Relaxed structures from a DFT study of these cases:
- dichlorobis(cyclopentadienyl)hafnium adsorbed on Cu2O(100) with 5.6 bridging OH per nm² (a model of copper's native oxide)
- the reaction HfCp2Cl2 → Hf(C5H5)2Cl* + Cl* (HfCp2Cl2 = dichlorobis(cyclopentadienyl)hafnium) on Cu2O(100) with 5.6 bridging OH per nm² (a model of copper's native oxide)
- the reaction O-H* + HfCp2Cl2 → O-Hf(C5H5)2Cl* + HCl (HfCp2Cl2 = dichlorobis(cyclopentadienyl)hafnium) on Cu2O(100) with 5.6 bridging OH per nm² (a model of copper's native oxide)
- the reaction O-H* + HfCp2Cl2 → O-Hf(C5H5)Cl2* + CpH (HfCp2Cl2 = dichlorobis(cyclopentadienyl)hafnium) on Cu2O(100) with 5.6 bridging OH per nm² (a model of copper's native oxide)

They can include metastable forms and reference structures, such as a clean host or a free molecule. Learned potentials proposed many of the starting structures, and made any amorphous part.

A slab (C5Cl2Cu64H20HfO40), relaxed in r2SCAN+rVV10 with the first 56 atoms held:
132
Lattice="11.9648 0 0 0 11.9648 0 0 0 30" pbc="T T F"
H 2.984 0.804 6.008
H 8.967 0.816 6.012
H 5.975 3.802 6.002
H 11.955 3.81 6.005
H 2.991 6.791 6.003
H 8.97 6.787 6
H -0.001 9.783 6.015
H 5.982 9.79 6.003
O 5.976 2.989 6.521
O 11.957 2.994 6.521
O 2.989 5.976 6.522
O 8.971 5.975 6.521
O 5.98 8.975 6.521
O 11.962 8.967 6.53
O 2.984 11.954 6.526
O 8.966 11.963 6.525
Cu 1.565 0.014 7.71
Cu 4.402 0.014 7.711
Cu 7.549 0.019 7.712
Cu 10.384 0.017 7.71
Cu 1.411 3.013 7.706
Cu 4.558 3.011 7.706
Cu 7.394 3.013 7.707
Cu 10.54 3.014 7.707
Cu 1.57 6.001 7.706
Cu 4.406 5.999 7.708
Cu 7.552 5.999 7.706
Cu 10.388 6.001 7.708
Cu 1.416 8.988 7.714
Cu 4.563 8.997 7.706
Cu 7.397 8.995 7.708
Cu 10.542 8.988 7.713
O 5.975 0.001 8.656
O 2.984 2.988 8.651
O 8.967 2.99 8.653
O 5.98 5.982 8.652
O 11.962 5.983 8.652
O 2.992 8.972 8.655
O 8.968 8.971 8.656
O 11.957 11.963 8.655
Cu 2.983 1.487 9.714
Cu 5.978 1.505 9.71
Cu 8.969 1.488 9.714
Cu 11.958 1.503 9.708
Cu 2.985 4.491 9.708
Cu 5.98 4.481 9.716
Cu 8.97 4.493 9.71
Cu 11.96 4.482 9.714
Cu 2.989 7.469 9.715
Cu 5.978 7.486 9.708
Cu 8.969 7.469 9.718
Cu 11.961 7.485 9.71
Cu 2.986 10.476 9.71
Cu 5.977 10.464 9.718
Cu 8.969 10.476 9.71
Cu 11.958 10.46 9.715
O 5.98 2.99 10.793
O 11.921 2.989 10.787
O 2.995 5.978 10.79
O 8.97 5.977 10.792
O 5.998 8.971 10.787
O 11.945 8.971 10.79
O 2.992 11.961 10.789
O 8.98 11.962 10.795
Cu 4.47 3.013 11.845
Cu 4.495 11.962 11.849
Cu 7.492 0.009 11.875
Cu 10.47 0.004 11.879
Cu 1.453 3.014 11.851
Cu 7.453 2.975 11.892
Cu 10.438 2.978 11.877
Cu 1.504 5.977 11.864
Cu 4.487 5.962 11.869
Cu 7.487 5.954 11.876
Cu 10.461 5.978 11.869
Cu 1.475 8.939 11.853
Cu 4.505 8.93 11.852
Cu 7.486 8.974 11.865
Cu 10.46 8.978 11.87
Cu 1.503 11.962 11.865
O 0.014 0.008 12.938
O 5.984 0.005 12.929
O 2.961 3.029 12.898
O 5.987 5.942 12.936
O 0.004 5.99 12.923
O 2.991 8.902 12.89
O 8.972 8.985 12.944
O 8.949 2.962 12.956
Cu 3.002 1.38 13.731
Cu 6.029 10.376 13.844
Cu 3.048 10.497 13.783
Cu 8.968 1.402 13.919
Cu 5.878 1.575 13.882
Cu 11.953 1.578 13.892
Cu 5.896 4.384 13.904
Cu 11.944 4.423 13.878
Cu 8.964 4.542 13.889
Cu 2.959 4.593 13.874
Cu 2.979 7.373 13.897
Cu 8.976 7.4 13.874
Cu 6.029 7.522 13.866
Cu 11.911 7.55 13.885
Cu 11.896 10.402 13.884
Cu 8.976 10.552 13.904
O 3.066 11.924 14.916
O 8.916 5.977 15.049
O 6.029 8.955 15.036
O 11.763 8.973 15.046
O 5.83 2.971 15.092
O 11.871 3.007 15.053
O 2.906 5.983 15.102
O 8.912 11.953 15.106
H 6.857 8.955 15.533
H 0.676 3.023 15.64
H 4.981 2.992 15.558
H 3.702 5.966 15.647
H 9.702 5.97 15.609
H 0.507 9.003 15.699
H 9.703 11.956 15.661
H 5.963 11.907 16.443
H 4.465 9.71 16.697
Hf 2.884 0.424 16.75
Cl 2.821 2.83 16.817
Cl 0.651 11.723 17.191
C 5.225 11.73 17.215
C 4.427 10.568 17.354
C 4.873 0.664 18.252
H 5.291 1.648 18.402
C 3.582 10.753 18.477
H 2.842 10.055 18.836
C 3.859 0.061 19.033
H 3.357 0.506 19.879

A slab (C10Cl2Cu64H26HfO40), relaxed in r2SCAN+rVV10 with the first 56 atoms held:
143
Lattice="11.9648 0 0 0 11.9648 0 0 0 30" pbc="T T F"
H 2.984 0.804 6.008
H 8.967 0.816 6.012
H 5.975 3.802 6.002
H 11.955 3.81 6.005
H 2.991 6.791 6.003
H 8.97 6.787 6
H -0.001 9.783 6.015
H 5.982 9.79 6.003
O 5.976 2.989 6.521
O 11.957 2.994 6.521
O 2.989 5.976 6.522
O 8.971 5.975 6.521
O 5.98 8.975 6.521
O 11.962 8.967 6.53
O 2.984 11.954 6.526
O 8.966 11.963 6.525
Cu 1.565 0.014 7.71
Cu 4.402 0.014 7.711
Cu 7.549 0.019 7.712
Cu 10.384 0.017 7.71
Cu 1.411 3.013 7.706
Cu 4.558 3.011 7.706
Cu 7.394 3.013 7.707
Cu 10.54 3.014 7.707
Cu 1.57 6.001 7.706
Cu 4.406 5.999 7.708
Cu 7.552 5.999 7.706
Cu 10.388 6.001 7.708
Cu 1.416 8.988 7.714
Cu 4.563 8.997 7.706
Cu 7.397 8.995 7.708
Cu 10.542 8.988 7.713
O 5.975 0.001 8.656
O 2.984 2.988 8.651
O 8.967 2.99 8.653
O 5.98 5.982 8.652
O 11.962 5.983 8.652
O 2.992 8.972 8.655
O 8.968 8.971 8.656
O 11.957 11.963 8.655
Cu 2.983 1.487 9.714
Cu 5.978 1.505 9.71
Cu 8.969 1.488 9.714
Cu 11.958 1.503 9.708
Cu 2.985 4.491 9.708
Cu 5.98 4.481 9.716
Cu 8.97 4.493 9.71
Cu 11.96 4.482 9.714
Cu 2.989 7.469 9.715
Cu 5.978 7.486 9.708
Cu 8.969 7.469 9.718
Cu 11.961 7.485 9.71
Cu 2.986 10.476 9.71
Cu 5.977 10.464 9.718
Cu 8.969 10.476 9.71
Cu 11.958 10.46 9.715
O 5.996 2.989 10.787
O 11.938 2.989 10.79
O 3.004 5.977 10.79
O 8.96 5.978 10.789
O 5.995 8.972 10.786
O 11.938 8.971 10.794
O 2.971 11.962 10.794
O 8.968 11.962 10.792
Cu 1.481 2.992 11.844
Cu 4.483 2.997 11.825
Cu 1.482 8.96 11.848
Cu 4.483 8.955 11.825
Cu 7.466 2.982 11.885
Cu 10.451 2.985 11.877
Cu 1.503 5.976 11.854
Cu 4.491 5.976 11.881
Cu 7.489 5.976 11.888
Cu 10.454 5.977 11.857
Cu 7.464 8.972 11.884
Cu 10.449 8.967 11.879
Cu 1.488 11.959 11.882
Cu 4.423 11.96 11.927
Cu 7.479 11.959 11.87
Cu 10.455 11.959 11.873
O 2.993 2.978 12.891
O 11.959 5.978 12.906
O 2.994 8.971 12.893
O 5.975 11.96 12.924
O 11.947 11.958 12.948
O 8.955 2.976 12.952
O 5.997 5.977 12.95
O 8.952 8.976 12.953
Cu 2.923 1.369 13.818
Cu 11.928 1.605 13.845
Cu 2.933 4.564 13.831
Cu 2.933 7.385 13.832
Cu 11.925 10.347 13.848
Cu 2.936 10.585 13.814
Cu 9.041 1.414 13.904
Cu 5.827 1.56 13.864
Cu 0.016 4.413 13.868
Cu 5.859 4.407 13.888
Cu 9.013 4.55 13.893
Cu 9.011 7.403 13.894
Cu 0.016 7.542 13.87
Cu 5.858 7.547 13.887
Cu 5.821 10.396 13.864
Cu 9.041 10.538 13.905
O 5.749 2.974 15.042
O 2.767 5.974 15.018
O 5.743 8.98 15.041
H 1.515 11.945 15.018
O 0.028 3 15.055
O 8.998 5.976 15.06
O 0.025 8.954 15.058
O 2.487 11.956 15.11
O 9.171 11.959 15.077
H 0.896 2.98 15.497
H 4.876 2.976 15.472
H 0.892 8.974 15.502
H 4.869 8.976 15.47
H 9.802 5.977 15.593
H 3.48 5.973 15.667
H 8.436 11.959 15.701
H 11.611 11.943 16.318
Cl 2.894 2.508 16.508
Cl 2.889 9.443 16.512
H 5.629 1.325 16.675
H 5.621 10.61 16.686
C 0.221 11.951 17.237
Hf 2.81 11.958 17.323
C 5.233 0.69 17.454
C 5.229 11.253 17.46
H 0.442 2.154 17.657
H 0.452 9.791 17.691
C 0.615 1.135 17.958
C 0.62 10.815 17.976
C 4.606 1.137 18.651
C 4.598 10.819 18.66
H 4.442 2.166 18.928
H 4.428 9.794 18.945
C 1.297 0.716 19.119
C 1.299 11.255 19.13
C 4.258 0 19.405
H 1.711 1.365 19.874
H 1.715 10.62 19.896
H 3.776 0.006 20.37

A slab (Cu64H16O40), relaxed in r2SCAN+rVV10 with the first 56 atoms held:
120
Lattice="11.9648 0 0 0 11.9648 0 0 0 30" pbc="T T F"
H 2.984 0.804 6.008
H 8.967 0.816 6.012
H 5.975 3.802 6.002
H 11.955 3.81 6.005
H 2.991 6.791 6.003
H 8.97 6.787 6
H -0.001 9.783 6.015
H 5.982 9.79 6.003
O 5.976 2.989 6.521
O 11.957 2.994 6.521
O 2.989 5.976 6.522
O 8.971 5.975 6.521
O 5.98 8.975 6.521
O 11.962 8.967 6.53
O 2.984 11.954 6.526
O 8.966 11.963 6.525
Cu 1.565 0.014 7.71
Cu 4.402 0.014 7.711
Cu 7.549 0.019 7.712
Cu 10.384 0.017 7.71
Cu 1.411 3.013 7.706
Cu 4.558 3.011 7.706
Cu 7.394 3.013 7.707
Cu 10.54 3.014 7.707
Cu 1.57 6.001 7.706
Cu 4.406 5.999 7.708
Cu 7.552 5.999 7.706
Cu 10.388 6.001 7.708
Cu 1.416 8.988 7.714
Cu 4.563 8.997 7.706
Cu 7.397 8.995 7.708
Cu 10.542 8.988 7.713
O 5.975 0.001 8.656
O 2.984 2.988 8.651
O 8.967 2.99 8.653
O 5.98 5.982 8.652
O 11.962 5.983 8.652
O 2.992 8.972 8.655
O 8.968 8.971 8.656
O 11.957 11.963 8.655
Cu 2.983 1.487 9.714
Cu 5.978 1.505 9.71
Cu 8.969 1.488 9.714
Cu 11.958 1.503 9.708
Cu 2.985 4.491 9.708
Cu 5.98 4.481 9.716
Cu 8.97 4.493 9.71
Cu 11.96 4.482 9.714
Cu 2.989 7.469 9.715
Cu 5.978 7.486 9.708
Cu 8.969 7.469 9.718
Cu 11.961 7.485 9.71
Cu 2.986 10.476 9.71
Cu 5.977 10.464 9.718
Cu 8.969 10.476 9.71
Cu 11.958 10.46 9.715
O 5.977 2.99 10.791
O 11.952 2.989 10.788
O 3.024 5.977 10.79
O 8.957 5.978 10.79
O 5.976 8.971 10.79
O 11.954 8.97 10.792
O 2.957 11.962 10.793
O 8.988 11.962 10.788
Cu 10.46 5.977 11.849
Cu 7.486 11.959 11.848
Cu 1.48 2.989 11.861
Cu 4.484 2.982 11.863
Cu 7.466 2.987 11.869
Cu 10.463 2.987 11.868
Cu 1.526 5.976 11.851
Cu 4.513 5.976 11.871
Cu 7.483 5.976 11.888
Cu 1.482 8.964 11.864
Cu 4.485 8.971 11.864
Cu 7.465 8.967 11.868
Cu 10.464 8.967 11.869
Cu 1.467 11.959 11.872
Cu 4.456 11.959 11.854
Cu 10.461 11.959 11.888
O 2.981 2.984 12.925
O 8.965 2.987 12.929
O 0.013 5.977 12.889
O 2.983 8.967 12.928
O 8.963 8.966 12.928
O 5.971 11.959 12.89
O 5.995 5.976 12.965
O 11.949 11.958 12.964
Cu 2.947 1.41 13.871
Cu 8.966 1.419 13.88
Cu 5.965 1.554 13.854
Cu 11.963 1.578 13.893
Cu 5.961 4.392 13.893
Cu 11.963 4.418 13.854
Cu 3.024 4.559 13.871
Cu 8.99 4.554 13.881
Cu 3.025 7.392 13.872
Cu 8.989 7.399 13.881
Cu 11.964 7.536 13.854
Cu 5.965 7.561 13.893
Cu 0 10.374 13.895
Cu 5.968 10.4 13.855
Cu 2.948 10.544 13.871
Cu 8.964 10.533 13.879
O 9.03 11.958 15.046
O 5.987 2.956 15.056
O 11.934 3.015 15.055
O 3.03 5.975 15.066
O 8.935 5.976 15.051
O 11.936 8.937 15.057
O 5.992 8.997 15.056
O 2.944 11.959 15.067
H 3.871 5.974 15.54
H 2.1 11.958 15.536
H 5.18 2.93 15.584
H 0.773 3.042 15.587
H 9.712 5.977 15.624
H 0.776 8.91 15.589
H 5.186 9.022 15.586
H 8.261 11.959 15.629
